Relaxed structures: Cmcm YSi(001) on Pm-3m Cu3Au(100)

5 cells of YSi(001) on 8 of Cu3Au(100), with [010] along [01-1]; the film is strained by +0.1% and −1.4% in the plane and +0.8% along its normal. The learned potential PET-MAD placed the film on the substrate, for up to three pairs of terminations. DFT then relaxed up to 6 Å on each side of the interface, with the rest of the substrate held and the rest of the film rigid, and the same atoms of each slab alone.

The interface (32 Au, 96 Cu, 30 Si and 30 Y atoms), relaxed in r2SCAN+rVV10:
188
Lattice="-7.4519 7.4519 0 -3.726 -11.1779 0 0 0 38.4" pbc="T T F"
Au -3.728 -7.455 6.919
Au -7.454 -3.729 6.919
Au -3.728 -3.729 6.919
Au -7.454 -0.003 6.919
Au -3.728 -0.003 6.919
Au -0.002 -0.003 6.919
Au -7.454 3.723 6.919
Au -3.728 3.723 6.919
Cu -5.588 -5.592 7.056
Cu -9.314 -1.866 7.056
Cu -5.588 -1.866 7.056
Cu -1.863 -1.866 7.056
Cu -9.314 1.86 7.056
Cu -5.588 1.86 7.056
Cu -1.863 1.86 7.056
Cu -5.588 5.586 7.056
Cu -3.723 -9.317 8.777
Cu -5.589 -7.455 8.777
Cu -7.449 -5.591 8.777
Cu -3.723 -5.591 8.777
Cu -9.315 -3.729 8.777
Cu -5.589 -3.729 8.777
Cu -1.863 -3.729 8.777
Cu -7.449 -1.865 8.777
Cu -3.723 -1.865 8.777
Cu -9.315 -0.003 8.777
Cu -5.589 -0.003 8.777
Cu -1.863 -0.003 8.777
Cu -7.449 1.861 8.777
Cu -3.723 1.861 8.777
Cu -5.589 3.723 8.777
Cu -7.449 5.587 8.777
Au -3.727 -7.452 10.638
Cu -5.59 -5.59 10.627
Cu -1.864 -5.59 10.627
Au -7.453 -3.726 10.638
Au -3.727 -3.726 10.638
Cu -9.316 -1.864 10.627
Cu -5.59 -1.864 10.627
Cu -1.864 -1.864 10.627
Au -7.453 0 10.638
Au -3.727 0 10.638
Au -0.001 0 10.638
Cu -5.59 1.862 10.627
Cu -1.864 1.862 10.627
Au -7.453 3.725 10.638
Au -3.727 3.726 10.638
Cu -5.59 5.588 10.627
Cu -3.726 -9.315 12.479
Cu -5.589 -7.452 12.479
Cu -7.452 -5.589 12.479
Cu -3.726 -5.589 12.479
Cu -9.315 -3.726 12.479
Cu -5.589 -3.726 12.479
Cu -1.863 -3.726 12.479
Cu -7.452 -1.863 12.479
Cu -3.726 -1.863 12.479
Cu -9.315 0 12.479
Cu -5.589 0 12.479
Cu -1.863 0 12.479
Cu -7.452 1.863 12.479
Cu -3.726 1.863 12.479
Cu -5.589 3.726 12.479
Cu -7.452 5.589 12.479
Au -3.726 -7.452 14.342
Cu -5.589 -5.589 14.342
Cu -1.863 -5.589 14.342
Au -7.452 -3.726 14.342
Au -3.726 -3.726 14.342
Cu -9.315 -1.863 14.342
Cu -5.589 -1.863 14.342
Cu -1.863 -1.863 14.342
Au -7.452 0 14.342
Au -3.726 0 14.342
Au 0 0 14.342
Cu -5.589 1.863 14.342
Cu -1.863 1.863 14.342
Au -7.452 3.726 14.342
Au -3.726 3.726 14.342
Cu -5.589 5.589 14.342
Cu -3.795 -1.871 16.149
Cu -3.729 -9.327 16.22
Cu -5.613 -7.452 16.233
Cu -3.797 -5.605 16.186
Cu -1.836 -3.769 16.15
Cu -9.289 -3.707 16.218
Cu -5.633 -3.737 16.24
Cu -7.436 -1.908 16.225
Cu -9.335 -0.041 16.19
Cu -5.608 0.004 16.161
Cu -1.833 0.073 16.172
Cu -7.413 1.855 16.176
Cu -3.719 1.937 16.223
Cu -5.537 3.722 16.221
Cu -7.389 5.582 16.167
Cu -7.432 -5.557 16.259
Cu -1.852 -1.841 17.714
Cu -9.316 -5.57 17.943
Cu -1.902 -5.635 17.866
Au -3.75 0.02 17.93
Au -3.663 -3.716 17.998
Cu -9.31 -1.878 18.004
Au -7.426 0.007 18.011
Cu -5.57 -9.33 18.091
Au -3.801 -7.483 18.092
Cu -5.608 -5.527 18.089
Au -11.098 -3.778 18.125
Cu -5.622 -1.925 18.065
Cu -5.563 1.902 18.078
Au -7.422 3.646 18.052
Au -7.406 -7.332 18.228
Au -7.554 -3.736 18.321
Cu -3.688 -5.607 19.743
Cu -3.545 -1.828 19.708
Cu -1.895 -0.101 19.732
Cu -9.248 -0.133 19.762
Cu -5.542 -0.136 19.755
Cu -3.636 1.833 19.796
Cu -3.692 -9.306 19.913
Cu -5.513 -3.636 19.897
Cu -1.008 -2.529 19.871
Cu -5.717 4.326 19.961
Cu -8.391 2.138 20.086
Cu -7.478 -1.795 20.228
Cu -5.86 -6.816 20.592
Cu -5.795 1.969 20.77
Cu -7.249 6.742 20.911
Cu -2.863 -3.77 21.036
Y -7.976 -4.621 21.435
Si -7.341 0.436 21.581
Si -4.201 3.516 21.669
Si -4.917 -4.794 21.827
Si -2.032 -1.62 21.8
Si -10.06 -2.462 21.862
Y -5.078 -1.689 21.989
Y -1.98 1.424 21.983
Y -2.886 -6.866 22.07
Y -7.385 3.725 22.154
Y -8.094 -1.545 23.747
Y -5.176 1.472 23.704
Y -5.922 -6.758 23.76
Si -6.032 -3.724 23.791
Si -3.031 -0.651 23.819
Si -5.186 4.564 23.799
Y -7.349 6.674 23.836
Si -3.705 -8.94 23.866
Y -2.93 -3.78 23.876
Si -8.235 1.515 23.863
Y -4.996 -1.707 25.743
Si -4.118 3.391 25.745
Y -7.201 3.522 25.746
Y -2.753 -6.92 25.777
Si -4.887 -4.818 25.767
Y -7.967 -4.678 25.76
Si -10.046 -2.57 25.786
Si -1.868 -1.819 25.779
Si -7.093 0.41 25.753
Y -2.009 1.285 25.767
Si -3.741 -8.9 27.679
Y -5.869 -6.775 27.695
Y -2.888 -3.795 27.695
Si -5.977 -3.684 27.679
Y -8.104 -1.559 27.695
Si -2.996 -0.703 27.679
Y -5.124 1.422 27.695
Si -8.213 1.532 27.679
Si -5.232 4.513 27.679
Y -7.359 6.638 27.695
Y -2.768 -6.894 29.638
Si -4.879 -4.78 29.627
Y -7.984 -4.658 29.638
Si -10.095 -2.544 29.627
Si -1.898 -1.799 29.627
Y -5.004 -1.677 29.638
Si -7.115 0.437 29.627
Y -2.023 1.304 29.638
Si -4.134 3.417 29.627
Y -7.239 3.539 29.638
Y -5.927 -6.713 31.547
Y -2.946 -3.732 31.547
Y -8.162 -1.497 31.547
Y -5.182 1.484 31.547
Y -7.417 6.7 31.547
Si -3.648 -8.998 31.56
Si -5.884 -3.782 31.56
Si -2.903 -0.801 31.56
Si -8.12 1.435 31.56
Si -5.139 4.416 31.56

The strained slab of Cmcm YSi(001) alone (30 Si and 30 Y atoms), relaxed in r2SCAN+rVV10:
60
Lattice="-7.4519 7.4519 0 -3.726 -11.1779 0 0 0 23.04" pbc="T T F"
Si -4.947 -4.695 6.638
Si -10.163 -2.459 6.638
Si -1.966 -1.714 6.638
Si -7.182 0.521 6.638
Si -4.201 3.502 6.637
Y -2.678 -6.954 6.661
Y -7.895 -4.718 6.661
Y -4.914 -1.737 6.661
Y -1.933 1.243 6.661
Y -7.149 3.479 6.661
Si -3.695 -8.915 8.584
Y -5.832 -6.781 8.573
Y -2.852 -3.801 8.573
Si -5.93 -3.698 8.584
Y -8.068 -1.565 8.573
Si -2.95 -0.717 8.584
Y -5.087 1.416 8.573
Si -8.166 1.518 8.584
Si -5.185 4.499 8.584
Y -7.323 6.632 8.573
Y -2.724 -6.911 10.537
Y -7.94 -4.676 10.537
Y -4.96 -1.695 10.537
Y -1.979 1.286 10.537
Y -7.195 3.521 10.537
Si -4.827 -4.809 10.56
Si -10.043 -2.574 10.56
Si -1.846 -1.829 10.56
Si -7.062 0.407 10.56
Si -4.082 3.388 10.56
Si -3.721 -8.891 12.47
Y -5.849 -6.766 12.486
Y -2.868 -3.785 12.486
Si -5.957 -3.674 12.47
Y -8.084 -1.549 12.486
Si -2.976 -0.694 12.47
Y -5.103 1.431 12.486
Si -8.193 1.542 12.47
Si -5.212 4.523 12.47
Y -7.339 6.648 12.486
Y -2.748 -6.884 14.429
Si -4.859 -4.77 14.419
Y -7.964 -4.648 14.429
Si -10.075 -2.535 14.419
Si -1.878 -1.789 14.419
Y -4.983 -1.668 14.429
Si -7.094 0.446 14.419
Y -2.003 1.313 14.429
Si -4.114 3.427 14.419
Y -7.219 3.549 14.429
Y -5.907 -6.703 16.338
Y -2.926 -3.723 16.338
Y -8.142 -1.487 16.338
Y -5.162 1.494 16.338
Y -7.397 6.71 16.338
Si -3.628 -8.988 16.352
Si -5.864 -3.772 16.352
Si -2.883 -0.791 16.352
Si -8.099 1.444 16.352
Si -5.119 4.425 16.352

The interface (32 Au, 96 Cu, 30 Si and 30 Y atoms), relaxed in r2SCAN+rVV10:
188
Lattice="-7.4519 7.4519 0 -3.726 -11.1779 0 0 0 38.4" pbc="T T F"
Cu -3.728 -9.318 6.847
Cu -5.591 -7.457 6.848
Cu -7.454 -5.592 6.847
Cu -3.728 -5.592 6.847
Cu -9.317 -3.731 6.848
Cu -5.591 -3.731 6.848
Cu -1.865 -3.731 6.848
Cu -7.454 -1.866 6.847
Cu -3.728 -1.866 6.847
Cu -9.317 -0.005 6.848
Cu -5.591 -0.005 6.848
Cu -1.865 -0.005 6.848
Cu -7.454 1.86 6.847
Cu -3.728 1.86 6.847
Cu -5.591 3.721 6.848
Cu -7.454 5.586 6.847
Cu -5.591 -5.59 8.645
Cu -1.865 -5.59 8.645
Cu -9.317 -1.864 8.645
Cu -5.591 -1.864 8.645
Cu -1.865 -1.864 8.645
Cu -5.591 1.862 8.645
Cu -1.865 1.862 8.645
Cu -5.591 5.588 8.645
Au -3.727 -7.452 8.653
Au -7.453 -3.726 8.653
Au -3.727 -3.726 8.653
Au -7.453 0 8.653
Au -3.727 0 8.653
Au -0.001 0 8.653
Au -7.453 3.726 8.653
Au -3.727 3.726 8.653
Cu -3.735 -9.316 10.513
Cu -5.591 -7.454 10.513
Cu -7.461 -5.59 10.513
Cu -3.735 -5.59 10.513
Cu -9.316 -3.728 10.513
Cu -5.591 -3.728 10.513
Cu -1.865 -3.728 10.513
Cu -7.461 -1.864 10.513
Cu -3.735 -1.864 10.513
Cu -9.316 -0.002 10.513
Cu -5.59 -0.002 10.513
Cu -1.865 -0.002 10.513
Cu -7.461 1.862 10.513
Cu -3.735 1.862 10.513
Cu -5.59 3.724 10.513
Cu -7.461 5.588 10.513
Au -3.726 -7.452 12.364
Cu -5.589 -5.589 12.364
Cu -1.863 -5.589 12.364
Au -7.452 -3.726 12.364
Au -3.726 -3.726 12.364
Cu -9.315 -1.863 12.364
Cu -5.589 -1.863 12.364
Cu -1.863 -1.863 12.364
Au -7.452 0 12.364
Au -3.726 0 12.364
Au 0 0 12.364
Cu -5.589 1.863 12.364
Cu -1.863 1.863 12.364
Au -7.452 3.726 12.364
Au -3.726 3.726 12.364
Cu -5.589 5.589 12.364
Cu -3.726 -9.315 14.227
Cu -5.589 -7.452 14.227
Cu -7.452 -5.589 14.227
Cu -3.726 -5.589 14.227
Cu -9.315 -3.726 14.227
Cu -5.589 -3.726 14.227
Cu -1.863 -3.726 14.227
Cu -7.452 -1.863 14.227
Cu -3.726 -1.863 14.227
Cu -9.315 0 14.227
Cu -5.589 0 14.227
Cu -1.863 0 14.227
Cu -7.452 1.863 14.227
Cu -3.726 1.863 14.227
Cu -5.589 3.726 14.227
Cu -7.452 5.589 14.227
Cu -5.588 -5.567 16.036
Cu -5.611 1.862 16.03
Au -3.74 -7.441 16.096
Cu -9.325 -5.577 16.077
Au -7.452 -3.697 16.092
Au -3.704 -3.731 16.059
Cu -9.327 -1.863 16.072
Cu -5.575 -1.864 16.132
Cu -1.863 -1.851 16.072
Au -7.445 -0.02 16.06
Au -3.734 0.017 16.096
Cu -9.308 1.854 16.132
Au -7.479 3.729 16.092
Au -3.735 3.733 16.07
Au -7.435 7.436 16.069
Cu -5.6 -9.301 16.19
Cu -3.66 -9.383 17.909
Cu -5.606 -7.22 17.925
Cu -7.503 -5.556 17.892
Cu -5.482 -3.799 17.889
Cu -1.91 -3.658 17.93
Cu -7.509 -1.803 17.93
Cu -3.704 -1.828 17.946
Cu -1.787 -0.068 17.908
Cu -9.343 -0.021 17.939
Cu -7.362 1.758 17.895
Cu -3.961 1.882 17.924
Cu -5.628 3.782 17.895
Cu -3.702 -5.574 18.032
Cu -9.371 -3.767 18.011
Cu -5.599 -0.032 18.041
Cu -7.413 5.639 18.019
Cu -5.659 -9.241 19.218
Au -7.364 -3.706 19.647
Cu -5.559 -1.922 19.643
Cu -9.255 1.835 19.607
Cu -9.388 -1.934 19.707
Cu -1.784 -1.78 19.723
Au -7.47 3.635 19.674
Au -3.8 3.795 19.753
Au -3.821 -7.527 19.863
Cu -9.422 -5.468 19.947
Au -3.602 -3.635 19.945
Au -3.637 0.104 19.86
Cu -5.583 -5.557 19.978
Au -7.543 -0.116 19.966
Cu -5.615 1.854 19.963
Au -3.937 -10.942 20.663
Si -5.456 -3.602 21.738
Si -7.534 1.767 21.736
Si -3.079 -8.765 21.924
Y -6.153 -8.702 21.924
Si -2.377 -0.603 21.928
Si -8.371 -6.482 21.981
Y -3.206 -5.689 22.012
Y -5.45 -0.471 22.021
Y -8.548 -3.501 22.1
Y -7.629 4.877 22.106
Y -6.294 -5.576 23.85
Y -3.34 -2.616 23.821
Y -8.518 -0.342 23.815
Y -4.073 -10.787 23.902
Si -4.179 -7.728 23.875
Si -6.412 -2.511 23.856
Si -3.403 0.501 23.876
Y -5.556 2.617 23.852
Si -8.621 2.735 23.853
Si -9.365 -5.493 23.995
Si -3.044 -8.815 25.821
Y -6.162 -8.697 25.835
Y -3.171 -5.716 25.803
Si -5.282 -3.618 25.819
Y -8.389 -3.465 25.839
Si -2.316 -0.637 25.823
Y -5.417 -0.509 25.804
Si -7.514 1.601 25.816
Y -7.667 4.707 25.842
Si -8.259 -6.598 25.855
Si -4.175 -7.699 27.737
Si -9.392 -5.464 27.737
Si -6.411 -2.483 27.737
Si -3.43 0.498 27.737
Si -8.647 2.733 27.737
Y -4.067 -10.791 27.752
Y -6.303 -5.574 27.752
Y -3.322 -2.594 27.752
Y -8.538 -0.358 27.752
Y -5.557 2.623 27.752
Si -3.077 -8.795 29.685
Y -6.183 -8.673 29.696
Si -8.294 -6.56 29.685
Y -3.202 -5.693 29.696
Si -5.313 -3.579 29.685
Y -8.418 -3.457 29.696
Si -2.332 -0.598 29.685
Y -5.437 -0.476 29.696
Si -7.548 1.638 29.685
Y -7.673 4.74 29.696
Y -4.125 -10.728 31.604
Si -4.082 -7.797 31.618
Si -9.299 -5.561 31.618
Y -6.361 -5.512 31.604
Si -6.318 -2.581 31.618
Y -3.38 -2.531 31.604
Y -8.596 -0.296 31.604
Si -3.337 0.4 31.618
Si -8.553 2.636 31.618
Y -5.616 2.685 31.604
